Relaxed point defects in Tm11Sb2Te20 (P2/m)

Each is one defect in a periodic cell, named by the atoms that it adds and removes. Nearby atoms may have rearranged, and its site needn't be the most stable one. Unless it was free, the lattice is the bulk crystal's, which may come from another functional.

One Te vacancy (Sb6Te59Tm33), relaxed in r2SCAN+rVV10:
98
Lattice="-9.8554 0 6.9579 -7.4144 0 20.8473 0 21.3736 0" pbc="T T T"
Te -2.398 8.595 1.73
Te -2.398 12.778 1.73
Tm -1.24 2.123 3.473
Tm -1.24 19.251 3.473
Tm -1.49 10.687 3.684
Te -7.393 0 5.235
Te -3.699 2.133 5.22
Te -7.391 4.248 5.219
Te -7.391 17.125 5.219
Te -3.699 19.241 5.22
Te -3.694 6.383 5.252
Te -3.694 14.991 5.252
Te -3.808 10.687 5.353
Tm -2.475 0 6.945
Tm -6.169 6.377 6.935
Tm -6.169 14.997 6.935
Te -4.943 0 8.655
Te -8.632 2.125 8.669
Te -4.935 4.271 8.682
Te -8.626 6.407 8.653
Te -4.883 8.558 8.652
Te -4.883 12.815 8.652
Te -8.626 14.967 8.653
Te -4.935 17.102 8.682
Te -8.632 19.248 8.669
Tm -7.399 0 10.428
Tm -7.424 4.284 10.377
Tm -11.087 6.414 10.438
Tm -11.087 14.959 10.438
Tm -7.424 17.09 10.377
Sb -7.22 8.572 10.548
Sb -7.22 12.802 10.548
Te -9.857 0 12.2
Te -6.174 2.157 12.167
Te -9.844 4.271 12.173
Te -6.175 6.506 12.175
Te -9.887 8.583 12.198
Te -9.887 12.791 12.198
Te -6.175 14.867 12.175
Te -9.844 17.103 12.173
Te -6.174 19.217 12.167
Te -6.051 10.687 12.263
Tm -4.945 0 13.889
Tm -8.699 6.423 13.923
Tm -8.699 14.95 13.923
Te -7.418 0 15.582
Te -11.106 2.137 15.623
Te -7.416 4.272 15.587
Te -11.116 6.378 15.588
Te -7.379 8.548 15.602
Te -11.088 10.687 15.614
Te -7.379 12.826 15.602
Te -11.116 14.996 15.588
Te -7.416 17.102 15.587
Te -11.106 19.237 15.623
Tm -6.179 2.123 17.348
Tm -13.496 6.408 17.341
Tm -13.496 14.965 17.341
Tm -6.179 19.251 17.348
Tm -9.875 0 17.363
Tm -13.56 2.125 17.381
Tm -9.867 4.288 17.375
Tm -6.185 6.389 17.361
Sb -9.849 8.681 17.388
Tm -13.503 10.687 17.397
Tm -6.181 10.687 17.361
Sb -9.849 12.692 17.388
Tm -6.185 14.985 17.361
Tm -9.867 17.086 17.375
Tm -13.56 19.248 17.381
Te -12.329 0 19.148
Te -8.64 2.135 19.108
Te -12.341 4.282 19.131
Te -8.617 10.687 19.144
Te -12.341 17.092 19.131
Te -8.64 19.238 19.108
Te -8.623 6.373 19.152
Te -12.336 8.545 19.153
Te -12.336 12.828 19.153
Te -8.623 15 19.152
Tm -7.42 0 20.827
Tm -11.079 6.411 20.865
Tm -11.079 14.963 20.865
Te -9.88 0 22.543
Te -13.579 6.391 22.537
Te -13.579 14.983 22.537
Te -13.572 2.135 22.562
Te -9.869 4.27 22.575
Te -13.598 10.687 22.557
Te -9.869 17.104 22.575
Te -13.572 19.239 22.562
Tm -12.343 0 24.316
Tm -12.34 4.293 24.318
Sb -12.388 8.664 24.327
Sb -12.388 12.71 24.327
Tm -12.34 17.081 24.318
Te -14.849 8.539 26.092
Te -14.849 12.834 26.092
